Relaxed structures: Fm-3m ZrO2(111) on Fm-3m SrO(100)

6 cells of ZrO2(111) on 5 of SrO(100), with [10-1] along [011]; the film is strained by +1.3% and −2.5% in the plane and +0.8% along its normal. The learned potential PET-MAD placed the film on the substrate, for up to three pairs of terminations. DFT then relaxed up to 6 Å on each side of the interface, with the rest of the substrate held and the rest of the film rigid, and the same atoms of each slab alone.

The interface (119 O, 35 Sr and 42 Zr atoms), relaxed in r2SCAN+rVV10:
196
Lattice="3.6408 0 0 0 18.2039 0 0 0 51.2" pbc="T T F"
Sr 3.64 0 6.839
Sr 3.64 3.641 6.839
Sr 3.64 7.282 6.839
Sr 3.64 10.922 6.839
Sr 3.64 14.563 6.839
O 1.819 1.816 6.91
O 1.819 5.457 6.91
O 1.819 9.098 6.91
O 1.819 12.738 6.91
O 1.819 16.379 6.91
O 3.639 0.001 9.39
Sr 1.821 1.822 9.389
O 3.639 3.642 9.39
Sr 1.821 5.463 9.389
O 3.639 7.283 9.39
Sr 1.821 9.104 9.389
O 3.639 10.924 9.39
Sr 1.821 12.744 9.389
O 3.639 14.565 9.39
Sr 1.821 16.385 9.389
Sr 0 0 11.971
O 1.82 1.82 11.971
Sr 0 3.641 11.971
O 1.82 5.461 11.971
Sr 0 7.282 11.971
O 1.82 9.102 11.971
Sr 0 10.922 11.971
O 1.82 12.743 11.971
Sr 0 14.563 11.971
O 1.82 16.384 11.971
O 0 0 14.545
Sr 1.82 1.82 14.545
O 0 3.641 14.545
Sr 1.82 5.461 14.545
O 0 7.282 14.545
Sr 1.82 9.102 14.545
O 0 10.922 14.545
Sr 1.82 12.743 14.545
O 0 14.563 14.545
Sr 1.82 16.384 14.545
Sr 0 0 17.119
O 1.82 1.82 17.119
Sr 0 3.641 17.119
O 1.82 5.461 17.119
Sr 0 7.282 17.119
O 1.82 9.102 17.119
Sr 0 10.922 17.119
O 1.82 12.743 17.119
Sr 0 14.563 17.119
O 1.82 16.384 17.119
Sr 1.819 1.819 19.694
O 0.003 3.65 19.726
Sr 1.822 5.474 19.706
O 0.002 7.3 19.723
Sr 1.82 9.104 19.706
O 3.636 10.925 19.717
Sr 1.82 12.736 19.7
O 0.006 14.544 19.718
Sr 1.821 16.372 19.697
O 3.636 18.19 19.722
O 1.868 1.819 22.158
Sr 0.027 3.641 22.243
O 1.756 5.489 22.197
O 1.877 9.132 22.24
O 1.783 12.715 22.24
O 1.817 16.345 22.189
Sr 3.589 18.186 22.246
Sr 0.008 7.303 22.281
Sr 3.599 10.928 22.26
Sr 0.058 14.544 22.259
O 0.741 7.99 24.908
O 2.837 11.215 24.984
O 0.841 14.27 24.975
O 0.838 2.075 25.083
O 2.763 5.073 25.098
O 2.787 17.342 25.065
Zr 0.919 12.296 25.727
Zr 0.885 6.136 25.821
Zr 2.84 9.194 25.761
Zr 2.748 15.338 25.839
Zr 0.89 0.144 25.895
Zr 2.737 3.122 25.919
O 0.964 10.096 26.469
O 2.719 13.27 26.533
O 0.914 4.071 26.627
O 2.665 7.183 26.586
O 0.926 16.253 26.576
O 2.705 1.099 26.655
O 0.904 12.228 27.897
O 0.893 0.113 28.031
O 0.878 6.188 27.985
O 2.767 9.275 27.976
O 2.739 15.323 27.997
O 2.73 3.178 28.062
Zr 2.719 7.216 28.726
Zr 0.93 10.232 28.701
Zr 2.732 13.252 28.708
Zr 2.722 1.136 28.791
Zr 0.903 4.187 28.77
Zr 0.912 16.297 28.76
O 0.905 2.133 29.509
O 2.718 5.206 29.505
O 0.916 8.216 29.469
O 2.736 11.273 29.481
O 0.911 14.242 29.459
O 2.725 17.307 29.514
O 2.728 1.193 30.963
O 0.908 4.227 30.963
O 2.728 7.261 30.963
O 0.908 10.295 30.963
O 2.728 13.329 30.963
O 0.908 16.363 30.963
Zr 0.908 2.193 31.709
Zr 2.729 5.227 31.709
Zr 0.908 8.261 31.709
Zr 2.729 11.295 31.709
Zr 0.908 14.329 31.709
Zr 2.729 17.363 31.709
O 0.909 0.16 32.454
O 2.729 3.194 32.454
O 0.909 6.228 32.454
O 2.729 9.262 32.454
O 0.909 12.296 32.454
O 2.729 15.329 32.454
O 0.908 2.204 33.921
O 2.728 5.238 33.921
O 0.908 8.272 33.921
O 2.728 11.306 33.921
O 0.908 14.34 33.921
O 2.728 17.374 33.921
Zr 0.908 0.171 34.667
Zr 2.729 3.205 34.667
Zr 0.908 6.239 34.667
Zr 2.729 9.273 34.667
Zr 0.908 12.307 34.667
Zr 2.729 15.341 34.667
O 2.729 1.171 35.412
O 0.909 4.205 35.412
O 2.729 7.239 35.412
O 0.909 10.273 35.412
O 2.729 13.307 35.412
O 0.909 16.341 35.412
O 0.908 0.181 36.879
O 2.728 3.216 36.879
O 0.908 6.25 36.879
O 2.728 9.283 36.879
O 0.908 12.317 36.879
O 2.728 15.351 36.879
Zr 2.729 1.182 37.625
Zr 0.908 4.216 37.625
Zr 2.729 7.25 37.625
Zr 0.908 10.284 37.625
Zr 2.729 13.318 37.625
Zr 0.908 16.352 37.625
O 0.909 2.182 38.37
O 2.729 5.216 38.37
O 0.909 8.25 38.37
O 2.729 11.284 38.37
O 0.909 14.318 38.37
O 2.729 17.352 38.37
O 2.729 1.222 39.836
O 0.909 4.256 39.836
O 2.729 7.29 39.836
O 0.909 10.324 39.836
O 2.729 13.358 39.836
O 0.909 16.392 39.836
Zr 0.909 2.23 40.577
Zr 2.729 5.264 40.577
Zr 0.909 8.298 40.577
Zr 2.729 11.332 40.577
Zr 0.909 14.366 40.577
Zr 2.729 17.4 40.577
O 0.91 0.2 41.331
O 2.73 3.234 41.331
O 0.91 6.268 41.331
O 2.73 9.302 41.331
O 0.91 12.336 41.331
O 2.73 15.37 41.331
O 0.911 2.29 42.74
O 2.731 5.324 42.74
O 0.911 8.358 42.74
O 2.731 11.392 42.74
O 0.911 14.426 42.74
O 2.731 17.46 42.74
Zr 0.908 0.209 43.491
Zr 2.728 3.243 43.491
Zr 0.908 6.277 43.491
Zr 2.728 9.311 43.491
Zr 0.908 12.345 43.491
Zr 2.728 15.379 43.491
O 2.734 1.288 44.302
O 0.914 4.322 44.302
O 2.734 7.356 44.302
O 0.914 10.389 44.302
O 2.734 13.424 44.302
O 0.914 16.457 44.302

The strained slab of Fm-3m ZrO2(111) alone (84 O and 42 Zr atoms), relaxed in r2SCAN+rVV10:
126
Lattice="3.6408 0 0 0 18.2039 0 0 0 33.6" pbc="T T F"
O 0.909 2.074 7.169
O 2.729 5.107 7.169
O 0.909 8.142 7.169
O 2.729 11.175 7.169
O 0.909 14.21 7.169
O 2.729 17.244 7.169
Zr 0.907 0.108 7.973
Zr 2.728 3.142 7.973
Zr 0.907 6.176 7.973
Zr 2.728 9.21 7.973
Zr 0.907 12.244 7.973
Zr 2.728 15.278 7.973
O 2.729 1.072 8.718
O 0.908 4.106 8.718
O 2.729 7.14 8.718
O 0.908 10.174 8.718
O 2.729 13.208 8.718
O 0.908 16.242 8.718
O 0.908 0.127 10.129
O 2.728 3.161 10.129
O 0.908 6.195 10.129
O 2.728 9.229 10.129
O 0.908 12.263 10.129
O 2.728 15.297 10.129
Zr 2.728 1.129 10.879
Zr 0.908 4.163 10.879
Zr 2.728 7.197 10.879
Zr 0.908 10.231 10.879
Zr 2.728 13.265 10.879
Zr 0.908 16.299 10.879
O 0.908 2.138 11.625
O 2.728 5.172 11.625
O 0.908 8.206 11.625
O 2.728 11.24 11.625
O 0.908 14.274 11.625
O 2.728 17.308 11.625
O 2.728 1.185 13.097
O 0.907 4.219 13.097
O 2.728 7.253 13.097
O 0.907 10.287 13.097
O 2.728 13.321 13.097
O 0.907 16.355 13.097
Zr 0.908 2.186 13.843
Zr 2.728 5.22 13.843
Zr 0.908 8.254 13.843
Zr 2.728 11.288 13.843
Zr 0.908 14.322 13.843
Zr 2.728 17.356 13.843
O 0.908 0.152 14.588
O 2.728 3.186 14.588
O 0.908 6.22 14.588
O 2.728 9.254 14.588
O 0.908 12.288 14.588
O 2.728 15.322 14.588
O 0.907 2.196 16.055
O 2.728 5.231 16.055
O 0.907 8.264 16.055
O 2.728 11.299 16.055
O 0.907 14.333 16.055
O 2.728 17.366 16.055
Zr 0.908 0.163 16.801
Zr 2.728 3.197 16.801
Zr 0.908 6.231 16.801
Zr 2.728 9.265 16.801
Zr 0.908 12.299 16.801
Zr 2.728 15.333 16.801
O 2.728 1.163 17.546
O 0.908 4.197 17.546
O 2.728 7.231 17.546
O 0.908 10.265 17.546
O 2.728 13.299 17.546
O 0.908 16.333 17.546
O 0.907 0.174 19.013
O 2.728 3.208 19.013
O 0.907 6.242 19.013
O 2.728 9.276 19.013
O 0.907 12.31 19.013
O 2.728 15.344 19.013
Zr 2.728 1.175 19.759
Zr 0.908 4.208 19.759
Zr 2.728 7.242 19.759
Zr 0.908 10.276 19.759
Zr 2.728 13.31 19.759
Zr 0.908 16.344 19.759
O 0.908 2.175 20.504
O 2.728 5.209 20.504
O 0.908 8.243 20.504
O 2.728 11.277 20.504
O 0.908 14.311 20.504
O 2.728 17.345 20.504
O 2.729 1.214 21.971
O 0.908 4.248 21.971
O 2.729 7.282 21.971
O 0.908 10.316 21.971
O 2.729 13.35 21.971
O 0.908 16.384 21.971
Zr 0.908 2.223 22.711
Zr 2.729 5.257 22.711
Zr 0.908 8.291 22.711
Zr 2.729 11.325 22.711
Zr 0.908 14.359 22.711
Zr 2.729 17.393 22.711
O 0.909 0.192 23.465
O 2.73 3.226 23.465
O 0.909 6.26 23.465
O 2.73 9.294 23.465
O 0.909 12.328 23.465
O 2.73 15.362 23.465
O 0.91 2.283 24.875
O 2.731 5.317 24.875
O 0.91 8.351 24.875
O 2.731 11.385 24.875
O 0.91 14.419 24.875
O 2.731 17.453 24.875
Zr 0.907 0.202 25.625
Zr 2.728 3.236 25.625
Zr 0.907 6.27 25.625
Zr 2.728 9.304 25.625
Zr 0.907 12.338 25.625
Zr 2.728 15.372 25.625
O 2.734 1.28 26.437
O 0.913 4.314 26.437
O 2.734 7.348 26.437
O 0.913 10.382 26.437
O 2.734 13.416 26.437
O 0.913 16.45 26.437
